Relaxed structures from a DFT study of Ga on Al's site at the threading mixed (a+c) dislocation in AlN (P63mc)

They can include metastable forms and reference structures, such as a clean host or a free molecule. Learned potentials proposed many of the starting structures, and made any amorphous part.

The defect in the dipole's cell (Al335GaN336, charge -2), relaxed in r2SCAN:
672
Lattice="18.421 -18.8895 1.8583 18.7425 18.8895 -2.6399 0 0 9.9566" pbc="T T T"
N 21.323 8.983 -1.515
N 16.74 11.736 -1.45
N 22.909 11.654 -1.526
Al 27.496 7.227 -1.389
N 19.852 11.698 -1.401
Al 25.946 9.848 -1.251
Al 13.513 9.957 -1.186
N 18.538 14.423 -1.184
N 21.595 14.375 -1.247
N 15.461 14.476 -1.194
Al 24.441 7.204 -1.07
Al 26.075 4.572 -1.04
Al 15.115 7.215 -1.009
Al 22.882 9.871 -0.984
Al 24.472 12.517 -0.998
Al 18.262 7.221 -0.884
Al 21.371 7.203 -0.905
Al 16.663 9.928 -0.933
Al 19.792 9.899 -0.877
Al 15.181 12.664 -0.883
N 20.418 17.103 -0.931
N 17.338 17.167 -0.891
Al 27.883 2.015 -0.782
Al 16.834 4.523 -0.804
Al 19.958 4.523 -0.775
Al 23.039 4.519 -0.847
Al 18.315 12.608 -0.759
Al 21.418 12.571 -0.796
Al 31.387 1.287 -0.664
Al 24.84 1.843 -0.696
Al 34.524 1.04 -0.585
Al 18.677 1.824 -0.589
Al 21.763 1.82 -0.62
Al 26.684 -0.831 -0.46
Al 17.012 15.338 -0.502
Al 20.105 15.287 -0.528
N 31.89 4.696 -0.254
Al 18.919 18.012 -0.225
Al 9.447 0.454 -0.068
Al 33.423 3.724 -0.058
N 7.095 4.403 -0.016
Al 28.777 -3.514 0.095
Al 6.561 0.776 0.068
Al 3.507 0.866 0.087
Al 13.182 -3.682 0.245
N 8.828 7.07 0.28
Al 5.433 3.532 0.396
N 29.003 4.625 0.362
N 10.388 9.85 0.392
N 10.378 4.258 0.474
N 27.451 7.24 0.492
Al 30.448 -6.136 0.573
N 30.571 -4.24 0.598
Al 8.623 3.43 0.601
N 11.967 7.099 0.634
N 25.908 9.875 0.634
Al 11.773 -6.378 0.726
N 8.733 -4.673 0.653
Al 7.191 6.196 0.69
N 13.54 9.902 0.733
N 7.184 -7.283 0.811
Al 30.58 3.835 0.776
N 26.061 4.555 0.842
N 24.421 7.208 0.817
Al 29.031 6.381 0.918
N 15.135 7.185 0.905
N 22.86 9.887 0.908
N 24.425 12.557 0.89
Al 10.262 -9.028 0.997
Al 10.284 -3.879 1.021
N 32.69 -1.51 1.014
N 13.679 4.407 0.956
N 23.043 4.51 1.046
Al 10.366 6.12 1.028
N 18.274 7.212 1.021
N 21.37 7.203 0.991
N 16.674 9.929 0.977
N 19.788 9.907 1.023
N 15.166 12.666 1.024
Al 32.274 -3.412 1.055
N 27.919 1.946 1.103
N 16.855 4.496 1.104
N 19.973 4.51 1.126
Al 27.48 8.995 1.062
N 18.3 12.625 1.145
N 21.387 12.597 1.101
Al 8.754 -6.422 1.223
N 5.844 -4.582 1.19
N 31.384 1.435 1.232
N 24.848 1.829 1.2
Al 11.94 8.968 1.161
N 29.566 -0.571 1.312
N 34.511 1.063 1.317
N 12.5 1.611 1.327
N 15.602 1.765 1.308
N 18.693 1.805 1.312
N 21.776 1.806 1.28
Al 25.991 6.339 1.321
Al 13.54 11.743 1.337
N 26.629 -0.825 1.431
Al 27.639 3.738 1.403
Al 13.559 6.262 1.406
Al 24.415 8.98 1.387
N 20.048 15.326 1.369
N 16.946 15.371 1.393
N 7.806 -1.975 1.513
N 20.505 -0.903 1.509
N 23.578 -0.896 1.474
Al 12.158 3.444 1.534
Al 22.932 6.306 1.548
Al 15.082 9.022 1.455
N 4.746 -1.839 1.63
N 11.319 -1.336 1.637
N 14.347 -0.993 1.635
N 17.427 -0.914 1.56
Al 24.616 3.633 1.632
Al 16.716 6.32 1.594
Al 19.84 6.317 1.636
Al 18.222 9.023 1.593
Al 21.336 8.992 1.567
Al 16.69 11.744 1.632
Al 22.918 11.65 1.563
N 22.328 -14.392 1.72
N 19.22 -14.33 1.747
Al 7.399 -3.755 1.75
N 19.222 -3.61 1.738
N 22.299 -3.616 1.691
N 25.383 -3.599 1.694
Al 34.286 -0.782 1.695
Al 15.32 3.589 1.711
Al 21.547 3.614 1.743
Al 19.832 11.693 1.678
N 18.874 18.058 1.673
Al 31.324 -0.539 1.798
N 9.418 0.484 1.795
Al 26.448 0.992 1.838
Al 18.449 3.619 1.768
N 33.396 3.796 1.812
Al 21.56 14.357 1.836
Al 15.233 14.503 1.775
N 16.166 -14.255 1.915
N 20.933 -11.688 1.875
N 24.074 -11.749 1.92
N 22.539 -9.028 1.916
N 20.924 -6.318 1.856
N 24.04 -6.333 1.868
N 16.166 -3.63 1.863
N 28.452 -3.456 1.948
Al 23.359 0.917 1.909
Al 29.538 1.308 1.877
Al 18.461 14.403 1.881
Al 18.854 -17.97 1.984
N 17.84 -11.64 1.988
N 25.678 -9.054 2.017
N 19.427 -8.991 1.958
N 17.837 -6.305 1.959
N 27.186 -6.31 1.997
Al 4.415 -3.647 2.01
N 6.569 0.814 1.958
Al 14.125 0.839 2.008
N 3.523 0.895 1.986
Al 17.191 0.903 1.982
Al 20.273 0.91 1.957
N 16.345 -8.975 2.143
N 13.154 -3.758 2.111
Al 22.082 -1.801 2.147
Al 25.168 -1.774 2.123
Al 28.23 -1.628 2.113
Al 33.029 2.013 2.055
Al 20.373 17.076 2.142
Al 20.737 -15.298 2.233
N 14.779 -6.34 2.195
Al 19.005 -1.799 2.193
Al 11.177 0.524 2.179
Al 17.287 17.128 2.181
Al 17.676 -15.243 2.327
N 14.776 -11.599 2.273
Al 23.879 -4.505 2.341
Al 15.941 -1.821 2.28
Al 9.487 -1.479 2.341
Al 6.353 -1.021 2.297
N 5.454 3.564 2.304
Al 22.472 -12.623 2.426
Al 17.73 -4.504 2.448
Al 20.789 -4.508 2.352
Al 26.971 -4.458 2.41
Al 12.898 -1.969 2.402
Al 3.257 -0.926 2.366
Al 19.377 -12.579 2.465
Al 20.98 -9.906 2.507
Al 24.096 -9.941 2.535
N 13.271 -8.973 2.469
Al 19.399 -7.2 2.518
Al 22.493 -7.219 2.467
Al 25.627 -7.218 2.543
N 30.401 -6.337 2.451
N 8.637 3.432 2.492
N 30.436 3.739 2.547
Al 17.901 -9.878 2.629
N 11.721 -6.346 2.605
N 7.211 6.204 2.599
Al 16.323 -12.53 2.667
N 11.732 -11.599 2.697
Al 27.236 -9.975 2.71
Al 16.345 -7.202 2.7
Al 14.718 -4.552 2.66
Al 8.195 1.593 2.656
Al 5.115 1.737 2.672
Al 2.032 1.798 2.687
Al 28.768 -7.193 2.788
Al 30.341 -4.372 2.75
N 10.156 -3.666 2.791
N 28.965 6.357 2.799
N 8.817 8.879 2.77
Al 14.845 -9.854 2.9
N 10.211 -9 2.878
Al 31.973 4.619 2.856
N 27.431 8.974 2.945
Al 13.301 -7.212 3.027
N 32.171 -3.422 3.035
Al 7.096 4.365 3.048
N 10.417 6.111 2.951
Al 13.304 -12.481 3.076
N 8.698 -6.366 3.102
Al 11.711 -4.56 3.121
N 11.968 8.945 3.084
N 25.934 6.312 3.207
N 13.552 11.772 3.231
Al 11.793 -9.861 3.29
N 27.535 3.676 3.268
N 13.59 6.24 3.317
Al 8.795 7.064 3.346
N 24.378 8.966 3.276
N 12.144 3.446 3.428
N 22.891 6.285 3.443
N 15.101 9.021 3.367
Al 10.27 -7.256 3.471
N 24.549 3.598 3.525
Al 29.115 4.604 3.49
N 16.714 6.304 3.5
N 19.817 6.301 3.536
N 18.223 9.023 3.496
N 21.319 8.986 3.463
Al 10.338 9.849 3.486
N 22.906 11.655 3.453
N 16.708 11.772 3.541
N 7.298 -3.669 3.615
N 34.228 -0.766 3.579
N 15.301 3.564 3.618
N 21.499 3.586 3.643
Al 10.42 4.295 3.561
Al 27.497 7.224 3.591
N 19.842 11.704 3.578
N 31.301 -0.545 3.668
N 26.394 0.961 3.741
N 18.415 3.593 3.672
Al 11.951 7.128 3.696
Al 25.946 9.847 3.727
N 21.586 14.377 3.729
N 15.342 14.597 3.737
Al 8.848 -4.631 3.772
N 23.303 0.885 3.811
N 29.499 1.282 3.759
Al 13.498 9.961 3.814
N 18.515 14.431 3.78
N 18.866 -17.941 3.886
Al 7.229 -7.266 3.909
N 4.347 -3.6 3.9
N 14.098 0.801 3.903
N 17.154 0.868 3.882
N 20.225 0.878 3.858
N 33.016 2.047 3.929
Al 26.074 4.574 3.937
Al 24.44 7.205 3.908
N 22.029 -1.831 4.049
N 25.112 -1.8 4.03
N 28.184 -1.643 3.999
Al 13.656 4.46 4.018
Al 15.112 7.217 3.972
Al 16.649 9.948 4.044
Al 22.88 9.871 3.994
Al 24.471 12.517 3.98
N 20.414 17.107 4.043
N 20.752 -15.272 4.135
N 18.956 -1.833 4.092
Al 32.61 -1.733 4.066
N 11.158 0.552 4.054
Al 23.036 4.522 4.132
Al 18.258 7.227 4.095
Al 21.369 7.206 4.073
Al 19.788 9.903 4.101
Al 15.132 12.739 4.082
N 17.339 17.189 4.085
N 17.678 -15.217 4.221
N 23.815 -4.533 4.246
N 15.896 -1.861 4.176
N 9.431 -1.377 4.242
N 6.298 -0.966 4.199
Al 27.878 2.013 4.185
Al 16.833 4.524 4.175
Al 19.955 4.526 4.204
Al 18.306 12.618 4.222
Al 21.414 12.572 4.182
N 22.479 -12.604 4.328
Al 5.848 -4.603 4.288
N 17.678 -4.535 4.341
N 20.738 -4.534 4.251
N 26.847 -4.511 4.288
N 12.878 -2.025 4.28
N 3.204 -0.878 4.266
Al 31.374 1.246 4.29
Al 24.827 1.854 4.281
N 19.373 -12.561 4.361
N 20.966 -9.902 4.406
N 24.093 -9.945 4.441
N 19.363 -7.212 4.413
N 22.464 -7.233 4.369
Al 29.561 -0.527 4.424
Al 34.473 0.976 4.368
Al 12.502 1.683 4.397
Al 15.586 1.8 4.383
Al 18.672 1.826 4.389
Al 21.755 1.823 4.358
Al 20.1 15.291 4.444
N 17.875 -9.872 4.52
N 25.596 -7.246 4.452
N 14.651 -4.589 4.544
Al 26.606 -0.791 4.531
N 8.146 1.657 4.547
Al 17.008 15.357 4.458
Al 17.376 -17.03 4.616
N 16.306 -12.507 4.552
N 16.297 -7.216 4.588
N 29.841 -4.571 4.58
Al 7.749 -2.047 4.612
Al 17.412 -0.889 4.638
Al 20.485 -0.885 4.588
Al 23.556 -0.877 4.554
N 1.991 1.843 4.587
N 5.076 1.786 4.571
N 28.698 -7.285 4.68
Al 28.353 -3.483 4.704
Al 4.706 -1.869 4.708
Al 11.289 -1.213 4.732
Al 14.333 -0.948 4.712
N 31.884 4.668 4.721
Al 19.25 -14.372 4.831
Al 22.345 -14.423 4.795
N 14.805 -9.858 4.786
Al 19.207 -3.593 4.82
Al 22.27 -3.599 4.774
Al 25.333 -3.575 4.801
Al 18.927 18.02 4.759
N 13.241 -7.239 4.911
Al 20.916 -6.307 4.934
Al 24.018 -6.315 4.937
Al 16.164 -3.605 4.95
Al 9.444 0.455 4.911
Al 33.421 3.694 4.913
Al 16.218 -14.308 5.007
N 13.262 -12.487 4.952
Al 24.069 -11.759 4.99
Al 20.946 -11.703 4.955
Al 19.438 -8.992 5.04
Al 22.535 -9.025 4.991
Al 17.842 -6.294 5.044
N 11.625 -4.639 4.988
Al 6.557 0.776 5.046
N 7.096 4.406 4.964
Al 17.873 -11.66 5.076
Al 25.66 -9.046 5.084
Al 27.137 -6.266 5.06
Al 3.498 0.865 5.065
N 11.745 -9.881 5.171
Al 16.372 -8.977 5.233
Al 13.179 -3.682 5.224
Al 14.799 -6.322 5.29
Al 30.237 -6.293 5.278
N 8.83 7.081 5.264
Al 14.832 -11.627 5.37
N 10.212 -7.286 5.35
Al 5.431 3.533 5.376
N 29.033 4.596 5.351
N 10.384 9.888 5.4
N 10.38 4.263 5.455
N 27.459 7.23 5.47
Al 13.315 -8.99 5.564
N 8.731 -4.674 5.632
Al 8.624 3.434 5.582
N 11.969 7.114 5.613
N 25.912 9.87 5.612
Al 11.772 -6.379 5.705
Al 7.193 6.201 5.672
N 13.522 9.972 5.725
Al 11.793 -11.632 5.797
N 7.182 -7.283 5.79
Al 30.605 3.753 5.774
N 26.063 4.554 5.818
N 24.424 7.206 5.795
N 13.679 4.413 5.934
Al 29.041 6.361 5.892
N 15.128 7.202 5.884
N 16.671 9.939 5.949
N 22.862 9.884 5.886
N 24.43 12.553 5.867
Al 10.262 -9.03 5.976
Al 10.283 -3.881 6
N 32.708 -1.488 5.987
N 23.044 4.51 6.025
Al 10.368 6.128 6.006
N 18.272 7.216 5.998
N 21.37 7.201 5.969
Al 27.485 8.987 6.038
N 19.79 9.904 6.001
N 15.18 12.737 5.993
N 27.917 1.944 6.074
N 16.853 4.501 6.082
N 19.972 4.511 6.104
Al 11.942 8.993 6.14
N 18.314 12.626 6.125
N 21.394 12.595 6.079
Al 8.752 -6.423 6.202
N 5.84 -4.581 6.168
N 31.354 1.519 6.174
N 24.848 1.831 6.181
N 29.566 -0.533 6.302
N 34.497 1.094 6.271
N 12.501 1.613 6.305
N 15.601 1.767 6.287
N 18.692 1.806 6.291
N 21.775 1.807 6.259
Al 25.994 6.337 6.299
Al 13.478 11.888 6.276
N 20.098 15.329 6.342
N 26.621 -0.811 6.424
Al 27.642 3.734 6.374
Al 13.558 6.27 6.384
Al 24.418 8.978 6.365
Al 15.071 9.052 6.428
N 17.093 15.389 6.356
N 17.331 -16.991 6.509
N 7.806 -1.974 6.491
N 17.427 -0.914 6.539
N 20.503 -0.903 6.489
N 23.575 -0.896 6.454
Al 12.159 3.447 6.512
Al 22.933 6.306 6.527
Al 21.337 8.99 6.545
Al 22.923 11.647 6.541
Ga 30.211 -4.073 6.576
N 28.362 -3.4 6.597
Al 32.452 -3.244 6.642
N 4.744 -1.838 6.607
N 11.319 -1.335 6.615
N 14.346 -0.993 6.614
Al 24.618 3.634 6.613
Al 16.712 6.328 6.571
Al 19.838 6.318 6.613
Al 18.219 9.026 6.569
Al 16.688 11.749 6.594
N 22.325 -14.393 6.699
N 19.212 -14.339 6.726
Al 7.398 -3.755 6.727
N 19.221 -3.61 6.718
N 22.298 -3.616 6.677
N 25.388 -3.591 6.709
Al 34.308 -0.738 6.669
Al 15.319 3.591 6.689
Al 18.447 3.621 6.747
Al 21.547 3.615 6.722
Al 19.84 11.687 6.656
N 18.916 18.07 6.655
N 20.922 -6.319 6.835
N 24.036 -6.329 6.844
N 16.165 -3.631 6.842
Al 31.328 -0.523 6.758
N 9.418 0.486 6.774
Al 26.451 1 6.828
N 33.393 3.809 6.79
Al 21.589 14.353 6.815
N 16.16 -14.269 6.891
N 20.931 -11.69 6.854
N 24.075 -11.746 6.9
N 19.425 -8.993 6.937
N 22.538 -9.028 6.895
N 17.835 -6.307 6.938
N 6.568 0.815 6.936
Al 20.273 0.91 6.937
Al 23.36 0.918 6.889
Al 29.531 1.323 6.873
Al 18.541 14.399 6.868
Al 15.477 14.518 6.879
Al 18.836 -17.98 6.963
N 17.837 -11.645 6.967
N 25.681 -9.043 6.996
N 27.175 -6.265 6.977
Al 4.413 -3.647 6.986
Al 14.125 0.84 6.986
N 3.521 0.897 6.963
Al 17.191 0.904 6.961
Al 33.024 2.03 7.045
N 16.343 -8.979 7.122
N 13.154 -3.758 7.089
Al 22.084 -1.8 7.13
Al 25.171 -1.765 7.115
Al 28.252 -1.63 7.058
Al 20.4 17.076 7.123
Al 20.733 -15.301 7.211
N 14.778 -6.341 7.174
N 30.334 -6.189 7.209
Al 19.006 -1.799 7.173
Al 11.177 0.525 7.157
Al 17.336 17.144 7.157
Al 17.665 -15.262 7.3
N 14.774 -11.608 7.253
Al 20.791 -4.509 7.334
Al 23.89 -4.506 7.329
Al 15.941 -1.821 7.259
Al 9.487 -1.478 7.319
Al 6.353 -1.02 7.275
Al 3.257 -0.925 7.344
N 5.455 3.568 7.282
Al 19.374 -12.584 7.443
Al 22.473 -12.622 7.405
N 13.271 -8.977 7.447
Al 22.495 -7.217 7.445
Al 17.73 -4.505 7.427
Al 27.055 -4.417 7.409
Al 12.897 -1.969 7.38
Al 20.98 -9.907 7.486
Al 24.1 -9.935 7.512
Al 19.398 -7.202 7.496
Al 25.635 -7.2 7.515
N 8.638 3.436 7.472
Al 16.321 -12.541 7.645
Al 17.9 -9.882 7.607
N 11.723 -6.348 7.583
Al 14.718 -4.553 7.639
Al 8.195 1.596 7.635
Al 5.115 1.74 7.65
N 30.438 3.744 7.556
N 7.219 6.218 7.58
N 11.735 -11.607 7.674
Al 27.239 -9.955 7.701
Al 16.344 -7.204 7.679
Al 28.803 -7.099 7.744
Al 2.033 1.802 7.665
N 10.159 -3.667 7.769
Al 31.971 4.634 7.837
N 28.963 6.363 7.774
Al 14.844 -9.86 7.878
N 10.214 -9.004 7.857
N 10.421 6.12 7.928
N 27.432 8.975 7.922
Al 13.301 -12.504 8.049
Al 13.301 -7.215 8.005
Al 7.098 4.373 8.027
N 8.701 -6.369 8.08
Al 11.713 -4.562 8.098
N 11.986 8.955 8.056
N 27.531 3.67 8.241
N 25.936 6.31 8.186
N 13.594 11.789 8.216
Al 11.795 -9.868 8.268
N 13.59 6.243 8.295
Al 8.807 7.085 8.323
N 15.113 9.017 8.337
N 24.38 8.964 8.254
Al 10.272 -7.259 8.449
N 32.657 -3.152 8.437
N 12.144 3.449 8.405
N 22.894 6.282 8.422
Al 10.391 9.916 8.442
N 24.553 3.593 8.505
Al 10.42 4.299 8.536
Al 29.101 4.615 8.46
N 16.717 6.302 8.477
N 19.82 6.297 8.514
N 18.232 9.012 8.473
N 7.305 -3.67 8.592
N 34.354 -0.639 8.555
N 31.368 -0.462 8.615
N 15.301 3.564 8.596
N 21.502 3.582 8.621
Al 8.853 -4.634 8.749
N 26.417 0.946 8.729
N 18.417 3.592 8.65
Al 11.952 7.135 8.673
N 20.231 0.876 8.837
N 23.315 0.879 8.79
N 29.509 1.294 8.758
N 18.861 -17.934 8.865
Al 7.233 -7.27 8.887
N 4.365 -3.601 8.876
N 14.1 0.802 8.881
N 17.157 0.868 8.86
N 33.035 2.083 8.929
N 22.053 -1.833 9.03
N 25.16 -1.804 9.015
N 28.295 -1.723 8.973
N 11.16 0.552 9.032
Al 13.655 4.461 8.995
N 20.753 -15.269 9.113
N 18.967 -1.833 9.071
Al 32.776 -1.499 9.1
N 17.676 -15.21 9.193
N 20.768 -4.531 9.232
N 23.9 -4.528 9.23
N 15.9 -1.861 9.155
N 9.435 -1.378 9.22
N 6.306 -0.966 9.177
N 3.222 -0.876 9.243
N 19.375 -12.558 9.338
N 22.484 -12.599 9.306
N 22.485 -7.224 9.349
Al 5.86 -4.606 9.265
N 17.689 -4.533 9.319
N 27.157 -4.451 9.341
N 12.88 -2.024 9.258
N 20.972 -9.897 9.384
N 24.107 -9.932 9.419
N 19.372 -7.209 9.392
N 25.649 -7.216 9.431
Al 29.621 -0.534 9.381
Al 12.503 1.684 9.375
Al 15.588 1.8 9.361
N 16.308 -12.503 9.53
N 17.879 -9.869 9.498
N 14.656 -4.588 9.522
Al 23.588 -0.884 9.533
N 8.149 1.657 9.525
N 5.082 1.786 9.549
Al 17.372 -17.019 9.589
N 27.267 -9.966 9.613
N 16.301 -7.214 9.566
Al 7.754 -2.049 9.59
Al 17.418 -0.89 9.616
Al 20.499 -0.888 9.566
N 2.004 1.849 9.564
N 28.87 -7.128 9.683
Al 22.317 -3.602 9.748
Al 4.718 -1.871 9.686
Al 11.291 -1.213 9.71
Al 14.336 -0.948 9.69
Al 19.25 -14.369 9.808
Al 22.346 -14.419 9.773
N 14.806 -9.854 9.763
Al 19.223 -3.594 9.797
Al 25.466 -3.576 9.76
N 13.262 -12.48 9.927
Al 20.948 -11.7 9.933
N 13.243 -7.238 9.889
Al 20.928 -6.305 9.912
Al 24.048 -6.311 9.919
Al 16.17 -3.605 9.927
Al 16.218 -14.303 9.985
Al 24.074 -11.751 9.969
Al 19.442 -8.989 10.018
Al 22.542 -9.019 9.969
Al 17.848 -6.293 10.022
N 11.627 -4.639 9.966
Al 17.875 -11.657 10.053
N 11.746 -9.878 10.149
Al 25.674 -9.03 10.065
Al 27.216 -6.259 10.05
Al 16.374 -8.975 10.21
Al 14.832 -11.623 10.345
N 10.213 -7.285 10.328
Al 14.802 -6.321 10.268
Al 13.316 -8.989 10.541
Al 11.792 -11.629 10.773
N 17.362 -16.956 11.488
